Relaxed structures from a DFT study of the fcc Ir(111) / 1 atomic plane of rock-salt TiN(001) / fcc Ir(111) junction

They can include metastable forms and reference structures, such as a clean host or a free molecule. Learned potentials proposed many of the starting structures, and made any amorphous part.

The stack (Ir160N11Ti11), relaxed in r2SCAN under constraints:
182
Lattice="9.6897 0 0 2.9572 10.4357 0 0 0 36" pbc="T T F"
Ir 4.089 0.236 6.5
Ir 6.696 0.888 6.5
Ir 9.303 1.54 6.5
Ir 2.221 2.192 6.5
Ir 4.828 2.844 6.5
Ir 7.435 3.497 6.5
Ir 10.043 4.149 6.5
Ir 2.96 4.801 6.5
Ir 5.568 5.453 6.5
Ir 8.175 6.106 6.5
Ir 10.782 6.758 6.5
Ir 3.7 7.41 6.5
Ir 6.307 8.062 6.5
Ir 8.914 8.715 6.5
Ir 11.521 9.367 6.5
Ir 4.439 10.019 6.5
Ir 8.19 0.449 8.727
Ir 1.107 1.102 8.727
Ir 3.715 1.754 8.727
Ir 6.322 2.406 8.727
Ir 8.929 3.058 8.727
Ir 1.847 3.71 8.727
Ir 4.454 4.363 8.727
Ir 7.061 5.015 8.727
Ir 9.669 5.667 8.727
Ir 2.586 6.319 8.727
Ir 5.193 6.972 8.727
Ir 7.801 7.624 8.727
Ir 10.408 8.276 8.727
Ir 3.325 8.928 8.727
Ir 5.933 9.581 8.727
Ir 8.54 10.233 8.727
Ir 9.688 0.004 10.932
Ir 2.602 0.666 10.927
Ir 5.211 1.324 10.915
Ir 7.82 1.98 10.913
Ir 10.425 2.632 10.92
Ir 3.338 3.284 10.933
Ir 5.946 3.935 10.937
Ir 8.556 4.581 10.943
Ir 11.166 5.23 10.945
Ir 11.9 7.831 10.943
Ir 4.816 8.482 10.934
Ir 7.425 9.134 10.929
Ir 10.037 9.784 10.921
Ir 4.084 5.881 10.951
Ir 6.689 6.536 10.953
Ir 9.296 7.182 10.951
Ir 4.103 0.227 13.102
Ir 6.712 0.877 13.079
Ir 9.313 1.537 13.111
Ir 2.217 2.203 13.131
Ir 4.819 2.851 13.141
Ir 4.444 9.999 13.142
Ir 7.45 3.474 13.165
Ir 10.053 4.124 13.215
Ir 2.968 4.781 13.227
Ir 5.575 5.438 13.196
Ir 8.187 6.099 13.184
Ir 10.784 6.745 13.193
Ir 3.686 7.402 13.182
Ir 6.3 8.054 13.164
Ir 8.913 8.693 13.186
Ir 11.53 9.332 13.181
Ir 8.166 0.453 15.257
Ir 1.123 1.103 15.279
Ir 3.719 1.734 15.306
Ir 6.318 2.374 15.313
Ir 5.933 9.609 15.322
Ir 8.53 10.274 15.287
Ir 7.061 5.021 15.374
Ir 9.656 5.664 15.387
Ir 2.586 6.346 15.395
Ir 5.189 6.987 15.363
Ir 8.911 2.997 15.538
Ir 7.756 7.632 15.491
Ir 10.386 8.291 15.501
Ir 1.868 3.694 15.56
Ir 4.505 4.363 15.564
Ir 3.334 8.976 15.557
N 8.924 2.247 17.537
N 7.151 7.78 17.492
N 10.064 8.7 17.499
N 3.257 9.64 17.549
N 2.072 3.147 17.587
N 4.967 4.066 17.644
Ti 7.048 3.119 17.72
Ti 4.118 2.08 17.803
Ti 9.926 4.117 17.775
Ti 3.117 4.997 17.829
Ti 6.009 5.938 17.83
Ti 5.156 8.767 17.825
Ti 8.07 9.615 17.821
Ti 7.975 0.178 17.892
Ti 1.086 1.221 17.928
Ti 8.965 6.865 17.881
Ti 2.22 7.795 17.858
N 3.247 0.127 18.063
N 6.115 1.067 18.083
N 7.905 5.04 18.099
N 10.811 5.96 18.158
N 4.024 6.845 18.167
Ir 6.345 0.354 20.071
Ir 7.825 5.512 20.128
Ir 6.665 10.123 20.093
Ir 10.481 6.173 20.192
Ir 3.421 6.835 20.174
Ir 8.977 0.955 20.276
Ir 9.703 3.542 20.35
Ir 2.623 4.193 20.341
Ir 5.233 4.847 20.304
Ir 5.975 7.508 20.299
Ir 8.566 8.185 20.27
Ir 11.182 8.839 20.283
Ir 4.091 9.453 20.291
Ir 1.868 1.646 20.356
Ir 4.475 2.299 20.37
Ir 7.096 2.926 20.362
Ir 8.936 6.609 22.447
Ir 2.236 0.08 22.503
Ir 4.846 0.725 22.482
Ir 7.46 1.382 22.509
Ir 10.075 2.042 22.549
Ir 8.2 4.018 22.522
Ir 10.79 4.667 22.502
Ir 3.716 5.306 22.492
Ir 6.336 5.948 22.479
Ir 11.544 7.26 22.456
Ir 4.465 7.919 22.483
Ir 7.074 8.581 22.477
Ir 9.661 9.233 22.474
Ir 12.263 9.873 22.504
Ir 2.997 2.693 22.567
Ir 5.606 3.345 22.557
Ir 0.743 0.52 24.735
Ir 3.352 1.167 24.732
Ir 5.962 1.827 24.733
Ir 8.571 2.487 24.73
Ir 1.493 3.145 24.741
Ir 4.101 3.797 24.749
Ir 6.708 4.451 24.742
Ir 9.313 5.104 24.725
Ir 2.227 5.755 24.714
Ir 4.829 6.405 24.715
Ir 7.44 7.049 24.714
Ir 10.048 7.704 24.719
Ir 2.966 8.357 24.715
Ir 5.573 9.002 24.721
Ir 8.178 9.655 24.72
Ir 10.782 10.305 24.73
Ir 6.34 0.315 26.934
Ir 8.947 0.967 26.934
Ir 1.864 1.62 26.934
Ir 4.472 2.272 26.934
Ir 7.079 2.924 26.934
Ir 9.686 3.576 26.934
Ir 2.604 4.229 26.934
Ir 5.211 4.881 26.934
Ir 7.818 5.533 26.934
Ir 10.425 6.185 26.934
Ir 3.343 6.837 26.934
Ir 5.95 7.49 26.934
Ir 8.557 8.142 26.934
Ir 11.165 8.794 26.934
Ir 4.082 9.446 26.934
Ir 6.689 10.099 26.934
Ir 2.239 0.101 29.162
Ir 4.846 0.754 29.162
Ir 7.453 1.406 29.162
Ir 10.06 2.058 29.162
Ir 2.978 2.71 29.162
Ir 5.585 3.363 29.162
Ir 8.192 4.015 29.162
Ir 10.8 4.667 29.162
Ir 3.717 5.319 29.162
Ir 6.324 5.971 29.162
Ir 8.932 6.624 29.162
Ir 11.539 7.276 29.162
Ir 4.456 7.928 29.162
Ir 7.064 8.58 29.162
Ir 9.671 9.233 29.162
Ir 12.278 9.885 29.162

The stack (Ir160N11Ti11), relaxed in r2SCAN under constraints:
182
Lattice="9.6897 0 0 2.9572 10.4357 0 0 0 36" pbc="T T F"
Ir 4.089 0.236 6.5
Ir 6.696 0.888 6.5
Ir 9.303 1.54 6.5
Ir 2.221 2.192 6.5
Ir 4.828 2.844 6.5
Ir 7.435 3.497 6.5
Ir 10.043 4.149 6.5
Ir 2.96 4.801 6.5
Ir 5.568 5.453 6.5
Ir 8.175 6.106 6.5
Ir 10.782 6.758 6.5
Ir 3.7 7.41 6.5
Ir 6.307 8.062 6.5
Ir 8.914 8.715 6.5
Ir 11.521 9.367 6.5
Ir 4.439 10.019 6.5
Ir 8.19 0.449 8.727
Ir 1.107 1.102 8.727
Ir 3.715 1.754 8.727
Ir 6.322 2.406 8.727
Ir 8.929 3.058 8.727
Ir 1.847 3.71 8.727
Ir 4.454 4.363 8.727
Ir 7.061 5.015 8.727
Ir 9.669 5.667 8.727
Ir 2.586 6.319 8.727
Ir 5.193 6.972 8.727
Ir 7.801 7.624 8.727
Ir 10.408 8.276 8.727
Ir 3.325 8.928 8.727
Ir 5.933 9.581 8.727
Ir 8.54 10.233 8.727
Ir 9.682 0.019 10.926
Ir 2.603 0.671 10.932
Ir 5.213 1.319 10.944
Ir 7.821 1.968 10.949
Ir 5.949 3.921 10.949
Ir 8.553 4.571 10.942
Ir 11.162 5.221 10.934
Ir 4.083 5.873 10.928
Ir 6.691 6.522 10.931
Ir 9.295 7.182 10.933
Ir 11.902 7.839 10.921
Ir 4.822 8.497 10.913
Ir 7.429 9.151 10.914
Ir 10.031 9.803 10.922
Ir 10.425 2.627 10.956
Ir 3.343 3.274 10.954
Ir 10.797 6.741 13.117
Ir 3.719 7.4 13.103
Ir 6.316 8.061 13.107
Ir 8.912 8.715 13.126
Ir 11.513 9.368 13.129
Ir 4.439 10.002 13.125
Ir 4.107 0.217 13.176
Ir 6.707 0.859 13.213
Ir 9.312 1.516 13.19
Ir 2.233 2.187 13.179
Ir 4.833 2.835 13.192
Ir 7.423 3.482 13.184
Ir 10.032 4.145 13.176
Ir 2.958 4.786 13.19
Ir 5.573 5.436 13.211
Ir 8.171 6.087 13.168
Ir 2.581 6.356 15.317
Ir 5.187 7.032 15.337
Ir 7.784 7.631 15.31
Ir 10.41 8.253 15.287
Ir 3.327 8.908 15.309
Ir 1.109 1.092 15.369
Ir 3.701 1.742 15.375
Ir 6.315 2.4 15.387
Ir 8.91 3.065 15.365
Ir 9.665 5.69 15.369
Ir 5.917 9.571 15.386
Ir 1.79 3.702 15.489
Ir 4.421 4.36 15.474
Ir 7.06 5.035 15.542
Ir 8.239 0.439 15.573
Ir 8.559 10.192 15.555
N 1.118 3.675 17.479
N 4.025 4.547 17.498
N 6.922 5.506 17.564
N 8.771 9.477 17.562
N 11.641 10.402 17.644
Ti 4.099 9.416 17.721
Ti 6.928 10.403 17.688
Ti 6.8 0.899 17.828
Ti 9.659 1.802 17.809
Ti 5.88 3.626 17.842
Ti 8.803 4.592 17.805
Ti 1.964 5.504 17.794
Ti 4.823 6.305 17.815
Ti 10.793 8.469 17.774
Ti 2.9 2.717 17.86
Ti 7.828 7.447 17.916
N 1.883 0.905 18.046
N 9.828 6.457 18.011
N 4.768 1.814 18.123
N 3.064 7.35 18.058
N 7.684 2.731 18.15
N 6.029 8.603 18.441
Ir 3.197 6.662 20.049
Ir 1.723 1.391 20.083
Ir 10.257 5.988 20.059
Ir 5.835 7.3 20.104
Ir 4.385 2.047 20.155
Ir 7.014 2.71 20.152
Ir 2.467 4.054 20.238
Ir 5.079 4.723 20.244
Ir 6.214 0.064 20.307
Ir 8.812 0.721 20.266
Ir 9.562 3.385 20.272
Ir 7.689 5.319 20.267
Ir 11.016 8.605 20.335
Ir 6.542 9.827 20.265
Ir 8.446 7.945 20.353
Ir 3.901 9.249 20.361
Ir 4.677 0.531 22.435
Ir 9.92 1.82 22.45
Ir 2.83 2.478 22.409
Ir 5.439 3.136 22.423
Ir 10.661 4.45 22.447
Ir 3.563 5.103 22.441
Ir 6.155 5.765 22.436
Ir 11.389 7.028 22.446
Ir 7.296 1.178 22.463
Ir 8.049 3.791 22.459
Ir 8.78 6.385 22.478
Ir 4.316 7.688 22.463
Ir 6.93 8.354 22.52
Ir 9.538 9.007 22.545
Ir 12.141 9.655 22.538
Ir 5.054 10.325 22.483
Ir 0.606 0.32 24.707
Ir 3.211 0.975 24.687
Ir 5.816 1.63 24.685
Ir 8.417 2.276 24.679
Ir 1.337 2.922 24.678
Ir 3.946 3.574 24.682
Ir 6.551 4.227 24.682
Ir 9.157 4.874 24.69
Ir 2.075 5.526 24.685
Ir 4.679 6.175 24.689
Ir 7.282 6.829 24.691
Ir 9.896 7.474 24.698
Ir 2.819 8.131 24.694
Ir 5.423 8.793 24.698
Ir 8.031 9.454 24.702
Ir 10.644 10.105 24.718
Ir 6.189 0.101 26.899
Ir 8.797 0.753 26.899
Ir 1.714 1.406 26.899
Ir 4.321 2.058 26.899
Ir 6.929 2.71 26.899
Ir 9.536 3.362 26.899
Ir 2.453 4.015 26.899
Ir 5.061 4.667 26.899
Ir 7.668 5.319 26.899
Ir 10.275 5.971 26.899
Ir 3.193 6.623 26.899
Ir 5.8 7.276 26.899
Ir 8.407 7.928 26.899
Ir 11.015 8.58 26.899
Ir 3.932 9.232 26.899
Ir 6.539 9.885 26.899
Ir 4.696 0.54 29.126
Ir 7.303 1.192 29.126
Ir 9.91 1.844 29.126
Ir 2.828 2.496 29.126
Ir 5.435 3.149 29.126
Ir 8.042 3.801 29.126
Ir 10.649 4.453 29.126
Ir 3.567 5.105 29.126
Ir 6.174 5.757 29.126
Ir 8.781 6.41 29.126
Ir 11.389 7.062 29.126
Ir 4.306 7.714 29.126
Ir 6.914 8.366 29.126
Ir 9.521 9.019 29.126
Ir 12.128 9.671 29.126
Ir 5.046 10.323 29.126

The stack (Ir160N11Ti11), relaxed in r2SCAN under constraints:
182
Lattice="9.6897 0 0 2.9572 10.4357 0 0 0 36" pbc="T T F"
Ir 4.089 0.236 6.5
Ir 6.696 0.888 6.5
Ir 9.303 1.54 6.5
Ir 2.221 2.192 6.5
Ir 4.828 2.844 6.5
Ir 7.435 3.497 6.5
Ir 10.043 4.149 6.5
Ir 2.96 4.801 6.5
Ir 5.568 5.453 6.5
Ir 8.175 6.106 6.5
Ir 10.782 6.758 6.5
Ir 3.7 7.41 6.5
Ir 6.307 8.062 6.5
Ir 8.914 8.715 6.5
Ir 11.521 9.367 6.5
Ir 4.439 10.019 6.5
Ir 8.19 0.449 8.727
Ir 1.107 1.102 8.727
Ir 3.715 1.754 8.727
Ir 6.322 2.406 8.727
Ir 8.929 3.058 8.727
Ir 1.847 3.71 8.727
Ir 4.454 4.363 8.727
Ir 7.061 5.015 8.727
Ir 9.669 5.667 8.727
Ir 2.586 6.319 8.727
Ir 5.193 6.972 8.727
Ir 7.801 7.624 8.727
Ir 10.408 8.276 8.727
Ir 3.325 8.928 8.727
Ir 5.933 9.581 8.727
Ir 8.54 10.233 8.727
Ir 9.68 0.012 10.946
Ir 2.599 0.665 10.943
Ir 5.208 1.317 10.945
Ir 7.813 1.965 10.945
Ir 10.42 2.613 10.949
Ir 3.333 3.265 10.943
Ir 5.939 3.914 10.935
Ir 8.549 4.561 10.932
Ir 11.159 5.217 10.931
Ir 4.077 5.876 10.933
Ir 6.686 6.536 10.922
Ir 9.298 7.191 10.91
Ir 11.903 7.844 10.911
Ir 4.819 8.5 10.924
Ir 7.424 9.151 10.937
Ir 10.03 9.803 10.941
Ir 5.578 5.436 13.126
Ir 8.194 6.089 13.089
Ir 10.797 6.741 13.091
Ir 3.704 7.409 13.119
Ir 6.302 8.071 13.131
Ir 4.096 0.223 13.206
Ir 6.705 0.876 13.178
Ir 9.315 1.534 13.187
Ir 2.219 2.187 13.199
Ir 4.812 2.845 13.187
Ir 7.431 3.48 13.167
Ir 10.041 4.116 13.193
Ir 2.968 4.772 13.179
Ir 8.908 8.709 13.151
Ir 11.535 9.339 13.169
Ir 4.445 9.998 13.211
Ir 7.077 5.043 15.309
Ir 9.669 5.7 15.302
Ir 2.573 6.333 15.279
Ir 5.22 6.979 15.262
Ir 7.818 7.593 15.295
Ir 10.425 8.244 15.329
Ir 8.205 0.458 15.361
Ir 1.11 1.116 15.395
Ir 3.727 1.8 15.387
Ir 6.33 2.417 15.368
Ir 4.476 4.426 15.547
Ir 5.981 9.569 15.487
Ir 8.611 10.224 15.483
Ir 8.902 3.067 15.569
Ir 1.844 3.732 15.57
Ir 3.323 8.89 15.555
N 4.466 5.197 17.531
N 6.29 9.181 17.503
N 9.199 10.1 17.493
N 8.427 3.375 17.632
N 1.63 4.294 17.581
N 3.407 8.237 17.561
Ti 6.344 4.339 17.727
Ti 4.414 0.563 17.849
Ti 7.36 1.501 17.841
Ti 3.467 3.319 17.792
Ti 9.287 5.354 17.809
Ti 8.29 8.253 17.816
Ti 11.202 9.117 17.812
Ti 4.438 10.086 17.814
Ti 10.263 2.434 17.855
Ti 2.626 6.226 17.936
Ti 5.42 7.278 17.888
N 5.483 2.399 18.102
N 7.271 6.372 18.083
N 10.143 7.316 18.067
N 9.367 0.587 18.164
N 2.579 1.476 18.164
Ir 5.563 1.92 20.127
Ir 7.045 7.076 20.074
Ir 9.682 7.745 20.098
Ir 0.282 0.594 20.171
Ir 2.91 1.259 20.193
Ir 8.157 2.582 20.303
Ir 1.078 3.239 20.346
Ir 4.412 6.477 20.271
Ir 2.567 8.413 20.291
Ir 5.166 9.03 20.282
Ir 7.783 9.686 20.27
Ir 10.373 10.362 20.298
Ir 3.688 3.889 20.355
Ir 6.295 4.506 20.362
Ir 8.916 5.13 20.369
Ir 1.831 5.785 20.356
Ir 4.453 0.821 22.447
Ir 1.845 0.171 22.455
Ir 7.054 1.482 22.48
Ir 9.673 2.122 22.493
Ir 2.599 2.762 22.504
Ir 5.191 3.412 22.522
Ir 3.314 5.389 22.548
Ir 5.93 6.048 22.509
Ir 8.543 6.706 22.481
Ir 11.153 7.35 22.503
Ir 4.084 7.993 22.501
Ir 6.684 8.633 22.469
Ir 9.272 9.286 22.476
Ir 11.881 9.947 22.483
Ir 7.784 4.085 22.557
Ir 10.391 4.737 22.569
Ir 5.949 0.381 24.715
Ir 8.559 1.025 24.715
Ir 1.472 1.676 24.715
Ir 4.077 2.326 24.726
Ir 6.682 2.98 24.743
Ir 9.289 3.633 24.75
Ir 2.207 4.285 24.741
Ir 4.819 4.944 24.729
Ir 7.428 5.604 24.733
Ir 10.037 6.264 24.732
Ir 2.957 6.911 24.734
Ir 5.565 7.562 24.728
Ir 8.168 8.212 24.719
Ir 10.773 8.865 24.72
Ir 3.691 9.509 24.714
Ir 6.298 10.161 24.719
Ir 0.357 0.593 26.934
Ir 2.964 1.245 26.934
Ir 5.571 1.897 26.934
Ir 8.178 2.549 26.934
Ir 1.096 3.202 26.934
Ir 3.703 3.854 26.934
Ir 6.31 4.506 26.934
Ir 8.918 5.158 26.934
Ir 1.835 5.811 26.934
Ir 4.442 6.463 26.934
Ir 7.05 7.115 26.934
Ir 9.657 7.767 26.934
Ir 2.575 8.42 26.934
Ir 5.182 9.072 26.934
Ir 7.789 9.724 26.934
Ir 10.396 10.376 26.934
Ir 1.85 0.154 29.162
Ir 4.458 0.807 29.162
Ir 7.065 1.459 29.162
Ir 9.672 2.111 29.162
Ir 2.59 2.763 29.162
Ir 5.197 3.415 29.162
Ir 7.804 4.068 29.162
Ir 10.411 4.72 29.162
Ir 3.329 5.372 29.162
Ir 5.936 6.024 29.162
Ir 8.543 6.677 29.162
Ir 11.151 7.329 29.162
Ir 4.068 7.981 29.162
Ir 6.676 8.633 29.162
Ir 9.283 9.286 29.162
Ir 11.89 9.938 29.162

The stack (Ir159N11Ti11), relaxed in r2SCAN under constraints:
181
Lattice="9.6897 0 0 2.9572 10.4357 0 0 0 36" pbc="T T F"
Ir 4.089 0.236 6.5
Ir 6.696 0.888 6.5
Ir 9.303 1.54 6.5
Ir 2.221 2.192 6.5
Ir 4.828 2.844 6.5
Ir 7.435 3.497 6.5
Ir 10.043 4.149 6.5
Ir 2.96 4.801 6.5
Ir 5.568 5.453 6.5
Ir 8.175 6.106 6.5
Ir 10.782 6.758 6.5
Ir 3.7 7.41 6.5
Ir 6.307 8.062 6.5
Ir 8.914 8.715 6.5
Ir 11.521 9.367 6.5
Ir 4.439 10.019 6.5
Ir 8.19 0.449 8.727
Ir 1.107 1.102 8.727
Ir 3.715 1.754 8.727
Ir 6.322 2.406 8.727
Ir 8.929 3.058 8.727
Ir 1.847 3.71 8.727
Ir 4.454 4.363 8.727
Ir 7.061 5.015 8.727
Ir 9.669 5.667 8.727
Ir 2.586 6.319 8.727
Ir 5.193 6.972 8.727
Ir 7.801 7.624 8.727
Ir 10.408 8.276 8.727
Ir 3.325 8.928 8.727
Ir 5.933 9.581 8.727
Ir 8.54 10.233 8.727
Ir 9.684 0.006 10.936
Ir 2.601 0.656 10.933
Ir 5.211 1.312 10.937
Ir 7.808 1.963 10.94
Ir 10.411 2.615 10.932
Ir 3.337 3.263 10.924
Ir 5.954 3.922 10.943
Ir 8.546 4.58 10.931
Ir 11.157 5.238 10.922
Ir 4.088 5.887 10.914
Ir 6.689 6.538 10.932
Ir 9.295 7.193 10.942
Ir 11.906 7.853 10.927
Ir 4.815 8.49 10.949
Ir 7.426 9.141 10.94
Ir 10.037 9.793 10.936
Ir 2.219 2.166 13.128
Ir 10.04 4.149 13.102
Ir 2.98 4.793 13.071
Ir 5.607 5.433 13.147
Ir 4.096 0.234 13.171
Ir 6.699 0.886 13.178
Ir 9.29 1.552 13.171
Ir 4.844 2.82 13.162
Ir 7.445 3.502 13.203
Ir 8.155 6.094 13.181
Ir 10.77 6.761 13.16
Ir 3.706 7.389 13.184
Ir 6.313 8.015 13.202
Ir 8.915 8.697 13.198
Ir 11.528 9.353 13.19
Ir 4.448 10 13.16
Ir 4.434 4.352 15.242
Ir 1.113 1.105 15.341
Ir 1.887 3.731 15.267
Ir 9.636 5.614 15.31
Ir 2.563 6.259 15.309
Ir 5.94 9.604 15.348
Ir 8.221 0.494 15.356
Ir 5.197 6.877 15.432
Ir 7.811 7.62 15.445
Ir 10.46 8.262 15.44
Ir 8.548 10.278 15.377
Ir 3.684 1.775 15.548
Ir 6.312 2.432 15.474
Ir 8.977 3.065 15.482
Ir 3.41 8.918 15.478
N 9.027 4.538 16.993
N 6.17 3.227 17.394
N 5.181 6.215 17.439
N 7.941 7.204 17.459
N 10.817 8.08 17.462
N 4.04 8.988 17.492
N 3.241 2.301 17.584
Ti 1.321 3.286 17.682
Ti 2.162 0.42 17.813
Ti 5.053 1.314 17.805
Ti 7.922 2.149 17.758
Ti 4.36 4.251 17.841
Ti 7.137 5.335 17.803
Ti 3.189 7.113 17.772
Ti 6.046 8.114 17.78
Ti 8.958 8.996 17.768
Ti 11.913 9.875 17.812
Ti 9.975 6.242 17.885
N 9.979 1.348 18.026
N 2.148 5.325 18.031
N 7.081 0.401 18.09
N 7.143 9.948 18.099
Ir 1.808 6.076 20.035
Ir 7.354 0.251 20.133
Ir 0.319 0.913 20.06
Ir 7.685 10.016 20.111
Ir 2.912 1.585 20.213
Ir 5.514 2.247 20.236
Ir 8.127 2.912 20.228
Ir 6.249 4.808 20.185
Ir 8.837 5.477 20.172
Ir 4.392 6.786 20.21
Ir 6.979 7.392 20.218
Ir 9.6 8.025 20.224
Ir 2.531 8.686 20.218
Ir 5.115 9.359 20.232
Ir 1.03 3.51 20.265
Ir 3.664 4.149 20.31
Ir 1.801 0.485 22.404
Ir 4.42 1.121 22.406
Ir 7.032 1.768 22.408
Ir 9.617 2.413 22.435
Ir 10.357 5.041 22.434
Ir 5.901 6.332 22.44
Ir 8.509 6.983 22.431
Ir 11.107 7.625 22.41
Ir 4.01 8.288 22.435
Ir 6.627 8.943 22.415
Ir 9.235 9.602 22.387
Ir 11.841 10.258 22.38
Ir 2.522 3.082 22.475
Ir 5.139 3.733 22.481
Ir 7.742 4.383 22.465
Ir 3.284 5.695 22.452
Ir 3.303 0.024 24.641
Ir 5.903 0.673 24.64
Ir 8.509 1.323 24.648
Ir 8.123 8.505 24.642
Ir 10.729 9.158 24.648
Ir 3.651 9.808 24.637
Ir 1.425 1.975 24.666
Ir 4.032 2.626 24.671
Ir 6.64 3.279 24.662
Ir 9.252 3.936 24.657
Ir 2.17 4.596 24.662
Ir 4.782 5.252 24.665
Ir 7.39 5.903 24.666
Ir 9.995 6.553 24.66
Ir 2.909 7.207 24.663
Ir 5.519 7.858 24.654
Ir 7.396 0.241 26.862
Ir 0.314 0.893 26.862
Ir 2.921 1.545 26.862
Ir 5.528 2.197 26.862
Ir 8.136 2.85 26.862
Ir 1.053 3.502 26.862
Ir 3.66 4.154 26.862
Ir 6.268 4.806 26.862
Ir 8.875 5.458 26.862
Ir 1.793 6.111 26.862
Ir 4.4 6.763 26.862
Ir 7.007 7.415 26.862
Ir 9.614 8.067 26.862
Ir 2.532 8.72 26.862
Ir 5.139 9.372 26.862
Ir 7.746 10.024 26.862
Ir 1.808 0.454 29.089
Ir 4.415 1.107 29.089
Ir 7.022 1.759 29.089
Ir 9.629 2.411 29.089
Ir 2.547 3.063 29.089
Ir 5.154 3.716 29.089
Ir 7.761 4.368 29.089
Ir 10.369 5.02 29.089
Ir 3.286 5.672 29.089
Ir 5.894 6.324 29.089
Ir 8.501 6.977 29.089
Ir 11.108 7.629 29.089
Ir 4.026 8.281 29.089
Ir 6.633 8.933 29.089
Ir 9.24 9.586 29.089
Ir 11.847 10.238 29.089

The stack (Ir158N11Ti11), relaxed in r2SCAN under constraints:
180
Lattice="9.6897 0 0 2.9572 10.4357 0 0 0 36" pbc="T T F"
Ir 4.089 0.236 6.5
Ir 6.696 0.888 6.5
Ir 9.303 1.54 6.5
Ir 2.221 2.192 6.5
Ir 4.828 2.844 6.5
Ir 7.435 3.497 6.5
Ir 10.043 4.149 6.5
Ir 2.96 4.801 6.5
Ir 5.568 5.453 6.5
Ir 8.175 6.106 6.5
Ir 10.782 6.758 6.5
Ir 3.7 7.41 6.5
Ir 6.307 8.062 6.5
Ir 8.914 8.715 6.5
Ir 11.521 9.367 6.5
Ir 4.439 10.019 6.5
Ir 8.19 0.449 8.727
Ir 1.107 1.102 8.727
Ir 3.715 1.754 8.727
Ir 6.322 2.406 8.727
Ir 8.929 3.058 8.727
Ir 1.847 3.71 8.727
Ir 4.454 4.363 8.727
Ir 7.061 5.015 8.727
Ir 9.669 5.667 8.727
Ir 2.586 6.319 8.727
Ir 5.193 6.972 8.727
Ir 7.801 7.624 8.727
Ir 10.408 8.276 8.727
Ir 3.325 8.928 8.727
Ir 5.933 9.581 8.727
Ir 8.54 10.233 8.727
Ir 9.685 0.002 10.938
Ir 2.602 0.657 10.924
Ir 5.213 1.311 10.918
Ir 7.816 1.963 10.915
Ir 10.419 2.615 10.917
Ir 3.34 3.273 10.917
Ir 5.95 3.928 10.923
Ir 8.562 4.582 10.928
Ir 11.17 5.237 10.932
Ir 4.087 5.894 10.941
Ir 6.694 6.541 10.945
Ir 9.297 7.192 10.947
Ir 11.903 7.842 10.95
Ir 4.82 8.487 10.947
Ir 7.429 9.139 10.943
Ir 10.04 9.785 10.948
Ir 4.1 0.224 13.137
Ir 2.211 2.178 13.127
Ir 4.826 2.814 13.114
Ir 7.447 3.482 13.12
Ir 10.063 4.137 13.125
Ir 2.984 4.789 13.133
Ir 6.71 0.869 13.151
Ir 9.301 1.526 13.152
Ir 5.58 5.449 13.157
Ir 8.18 6.108 13.175
Ir 10.778 6.759 13.179
Ir 3.7 7.413 13.191
Ir 6.312 8.057 13.219
Ir 8.923 8.705 13.236
Ir 11.523 9.362 13.211
Ir 4.453 10.019 13.158
Ir 6.315 2.388 15.335
Ir 1.843 3.721 15.349
Ir 4.434 4.328 15.326
Ir 7.051 4.973 15.331
Ir 8.202 0.477 15.425
Ir 1.105 1.11 15.41
Ir 3.695 1.727 15.353
Ir 8.939 3.065 15.359
Ir 9.67 5.641 15.353
Ir 2.578 6.309 15.363
Ir 3.332 8.94 15.399
Ir 5.912 9.618 15.413
Ir 8.52 10.29 15.397
Ir 5.149 6.926 15.475
Ir 7.784 7.607 15.476
Ir 10.425 8.302 15.585
N 4.627 6.761 17.491
N 7.538 7.683 17.523
Ti 7.582 2.977 17.585
Ti 4.796 2.048 17.66
Ti 10.336 3.886 17.674
Ti 3.453 4.846 17.731
N 10.427 8.625 17.666
Ti 1.765 1.103 17.842
Ti 6.445 5.739 17.758
Ti 9.397 6.669 17.777
Ti 2.598 7.68 17.8
Ti 5.472 8.496 17.791
Ti 8.494 9.462 17.844
N 5.438 3.939 18.017
N 2.578 3.012 18.101
N 8.301 4.823 18.077
N 11.183 5.723 18.087
N 6.702 1.245 18.2
Ti 8.454 0.162 18.31
N 9.553 1.99 18.259
N 3.712 9.548 18.263
N 3.763 0.306 18.541
Ir 5.196 4.055 20.049
Ir 2.563 3.373 20.124
Ir 7.836 4.749 20.087
Ir 10.451 5.437 20.076
Ir 4.017 8.642 20.107
Ir 6.668 9.318 20.084
Ir 4.363 1.409 20.229
Ir 7.01 1.981 20.152
Ir 9.606 2.678 20.167
Ir 3.336 6.051 20.18
Ir 5.936 6.725 20.182
Ir 8.529 7.381 20.202
Ir 11.118 8.021 20.217
Ir 9.293 9.926 20.312
Ir 1.406 2.332 22.312
Ir 4.028 2.995 22.321
Ir 6.655 3.64 22.304
Ir 9.261 4.308 22.328
Ir 5.509 8.259 22.343
Ir 3.265 0.398 22.411
Ir 5.908 1.049 22.405
Ir 8.531 1.68 22.358
Ir 2.179 4.948 22.358
Ir 4.786 5.604 22.36
Ir 7.388 6.251 22.372
Ir 9.99 6.906 22.392
Ir 2.903 7.599 22.366
Ir 8.113 8.876 22.416
Ir 10.769 9.546 22.429
Ir 3.651 10.187 22.366
Ir 7.407 0.616 24.609
Ir 10.009 1.26 24.59
Ir 2.918 1.917 24.583
Ir 5.53 2.574 24.594
Ir 8.142 3.219 24.584
Ir 10.744 3.871 24.578
Ir 3.66 4.527 24.589
Ir 6.265 5.18 24.586
Ir 8.868 5.832 24.598
Ir 11.477 6.48 24.599
Ir 4.398 7.131 24.587
Ir 7.006 7.781 24.599
Ir 9.622 8.435 24.609
Ir 12.233 9.089 24.61
Ir 5.14 9.742 24.597
Ir 7.751 10.396 24.612
Ir 8.896 0.171 26.802
Ir 1.814 0.823 26.802
Ir 4.421 1.475 26.802
Ir 7.028 2.127 26.802
Ir 9.635 2.78 26.802
Ir 2.553 3.432 26.802
Ir 5.16 4.084 26.802
Ir 7.767 4.736 26.802
Ir 10.375 5.388 26.802
Ir 3.292 6.041 26.802
Ir 5.9 6.693 26.802
Ir 8.507 7.345 26.802
Ir 11.114 7.997 26.802
Ir 4.032 8.65 26.802
Ir 6.639 9.302 26.802
Ir 9.246 9.954 26.802
Ir 3.307 0.384 29.029
Ir 5.915 1.037 29.029
Ir 8.522 1.689 29.029
Ir 1.439 2.341 29.029
Ir 4.047 2.993 29.029
Ir 6.654 3.646 29.029
Ir 9.261 4.298 29.029
Ir 2.179 4.95 29.029
Ir 4.786 5.602 29.029
Ir 7.393 6.254 29.029
Ir 10.001 6.907 29.029
Ir 2.918 7.559 29.029
Ir 5.525 8.211 29.029
Ir 8.133 8.863 29.029
Ir 10.74 9.516 29.029
Ir 3.657 10.168 29.029
